Relaxed crystal structures

AgHgSeBr (Pmma), relaxed in r2SCAN+rVV10:
{"group": "Pmma", "cell": {"a": 9.385, "b": 5.045, "c": 9.256}, "sites": [["Ag", "4i", 0.0932, 0, 0.2736], ["Hg", "2b", 0, 0.5, 0], ["Hg", "2f", 0.25, 0.5, 0.7097], ["Se", "4j", -0.0163, 0.5, 0.7319], ["Br", "2e", 0.25, 0, 0.003], ["Br", "2e", 0.25, 0, 0.5266]]}

Tl3SeBr (Cmcm), relaxed in r2SCAN+rVV10:
{"group": "Cmcm", "cell": {"a": 4.373, "b": 12.269, "c": 12.504}, "sites": [["Se", "4a", 0, 0, 0], ["Br", "4c", 0, 0.2433, 0.25], ["Tl", "4c", 0, 0.9339, 0.25], ["Tl", "8f", 0, 0.66, 0.0483]]}

Tl2AlSe2Br (I-4m2), relaxed in r2SCAN+rVV10:
{"group": "I-4m2", "cell": {"a": 3.856, "c": 22.039}, "sites": [["Al", "2a", 0, 0, 0], ["Se", "4f", 0, 0.5, 0.066], ["Tl", "4f", 0, 0.5, 0.8413], ["Br", "2c", 0, 0.5, 0.25]]}

Tl2AlSe2Br (Cccm), relaxed in r2SCAN+rVV10:
{"group": "Cccm", "cell": {"a": 21.196, "b": 5.514, "c": 5.922}, "sites": [["Al", "4a", 0, 0, 0.25], ["Se", "8l", 0.064, 0.2341, 0], ["Tl", "8l", 0.1587, 0.7582, 0], ["Br", "4e", 0.25, 0.25, 0]]}

ScInSeBr2 (Pnma), relaxed in r2SCAN+rVV10:
{"group": "Pnma", "cell": {"a": 9.676, "b": 3.895, "c": 14.913}, "sites": [["Sc", "4c", 0.1472, 0.25, 0.051], ["In", "4c", 0.4616, 0.25, 0.8059], ["Br", "4c", 0.2722, 0.25, 0.2117], ["Br", "4c", 0.173, 0.25, 0.4952], ["Se", "4c", 0.0189, 0.25, 0.8936]]}

Be9Te6Se2Br2 (P-4m2), relaxed in r2SCAN+rVV10:
{"group": "P-4m2", "cell": {"a": 3.871, "c": 27.362}, "sites": [["Be", "1a", 0, 0, 0], ["Te", "2g", 0, 0.5, 0.0526], ["Be", "2f", 0.5, 0.5, 0.1053], ["Te", "2g", 0, 0.5, 0.8421], ["Be", "2e", 0, 0, 0.2105], ["Te", "2g", 0, 0.5, 0.263], ["Be", "2f", 0.5, 0.5, 0.3159], ["Se", "2g", 0, 0.5, 0.6395], ["Be", "2e", 0, 0, 0.4045], ["Br", "2g", 0, 0.5, 0.4486]]}

Be9Te6Se2Br2 (Pmm2), relaxed in r2SCAN+rVV10:
{"group": "Pmm2", "cell": {"a": 3.874, "b": 3.87, "c": 27.359}, "sites": [["Br", "1c", 0.5, 0, 0], ["Be", "1a", 0, 0, 0.0442], ["Se", "1b", 0, 0.5, 0.0881], ["Be", "1d", 0.5, 0.5, 0.1325], ["Se", "1c", 0.5, 0, 0.1771], ["Be", "1a", 0, 0, 0.2217], ["Te", "1b", 0, 0.5, 0.2746], ["Be", "1d", 0.5, 0.5, 0.327], ["Te", "1c", 0.5, 0, 0.3797], ["Be", "1a", 0, 0, 0.4323], ["Te", "1b", 0, 0.5, 0.4849], ["Be", "1d", 0.5, 0.5, 0.5375], ["Te", "1c", 0.5, 0, 0.5902], ["Be", "1a", 0, 0, 0.6428], ["Te", "1b", 0, 0.5, 0.6954], ["Be", "1d", 0.5, 0.5, 0.748], ["Te", "1c", 0.5, 0, 0.8006], ["Be", "1a", 0, 0, 0.8529], ["Br", "1b", 0, 0.5, 0.8974]]}

NbSe2Br2 (C2/m), relaxed in r2SCAN+rVV10:
{"group": "C2/m", "cell": {"a": 6.666, "b": 11.697, "c": 7.106, "beta": 111.7}, "sites": [["Nb", "4g", 0, 0.1256, 0], ["Se", "4i", 0.3488, 0, 0.1343], ["Se", "4i", 0.1445, 0, 0.3309], ["Br", "8j", 0.2783, 0.2917, 0.2319]]}

Be9Te6Se2Br2 (Cmm2), relaxed in r2SCAN+rVV10:
{"group": "Cmm2", "cell": {"a": 7.732, "b": 7.736, "c": 27.417}, "sites": [["Br", "4c", 0.25, 0.25, 0], ["Be", "4d", 0.2391, 0, 0.0445], ["Se", "2a", 0, 0, 0.0917], ["Te", "2b", 0, 0.5, 0.0932], ["Be", "4e", 0, 0.2346, 0.1408], ["Te", "4c", 0.25, 0.25, 0.1936], ["Be", "4d", 0.265, 0, 0.2463], ["Te", "2a", 0, 0, 0.2948], ["Se", "2b", 0, 0.5, 0.2949], ["Be", "4e", 0, 0.2645, 0.3433], ["Te", "4c", 0.25, 0.25, 0.396], ["Be", "4d", 0.2354, 0, 0.4487], ["Se", "2a", 0, 0, 0.4972], ["Te", "2b", 0, 0.5, 0.4973], ["Be", "4e", 0, 0.2351, 0.5457], ["Te", "4c", 0.25, 0.25, 0.5984], ["Be", "4d", 0.2654, 0, 0.6512], ["Te", "2a", 0, 0, 0.6992], ["Se", "2b", 0, 0.5, 0.7001], ["Be", "4e", 0, 0.2622, 0.7481], ["Te", "4c", 0.25, 0.25, 0.8008], ["Be", "4d", 0.2468, 0, 0.8531], ["Br", "2a", 0, 0, 0.8983], ["Br", "2b", 0, 0.5, 0.8968]]}

Be9Te6Se2Br2 (P222), relaxed in r2SCAN+rVV10:
{"group": "P222", "cell": {"a": 5.501, "b": 5.499, "c": 54.529}, "sites": [["Be", "1a", 0, 0, 0], ["Be", "1e", 0.5, 0.5, 0], ["Te", "4u", 0.25, 0.25, 0.0263], ["Be", "2s", 0, 0.5, 0.0526], ["Be", "2r", 0.5, 0, 0.0526], ["Te", "4u", 0.25, 0.75, 0.079], ["Be", "2q", 0, 0, 0.1053], ["Be", "2t", 0.5, 0.5, 0.1053], ["Te", "4u", 0.25, 0.25, 0.1316], ["Be", "2s", 0, 0.5, 0.1579], ["Be", "2r", 0.5, 0, 0.1579], ["Te", "4u", 0.25, 0.75, 0.1842], ["Be", "2q", 0, 0, 0.2106], ["Be", "2t", 0.5, 0.5, 0.2106], ["Te", "4u", 0.25, 0.25, 0.2369], ["Be", "2s", 0, 0.5, 0.2632], ["Be", "2r", 0.5, 0, 0.2632], ["Te", "4u", 0.25, 0.75, 0.2895], ["Be", "2q", 0, 0, 0.3159], ["Be", "2t", 0.5, 0.5, 0.3159], ["Se", "4u", 0.25, 0.2502, 0.3382], ["Be", "2s", 0, 0.5, 0.3605], ["Be", "2r", 0.5, 0, 0.3604], ["Se", "4u", 0.25, 0.7505, 0.3826], ["Be", "2q", 0, 0, 0.4046], ["Be", "2t", 0.5, 0.5, 0.4045], ["Br", "4u", 0.2501, 0.2523, 0.4266], ["Br", "4u", 0.2499, 0.7796, 0.4781], ["Be", "1d", 0, 0, 0.5], ["Be", "1f", 0.5, 0, 0.5]]}
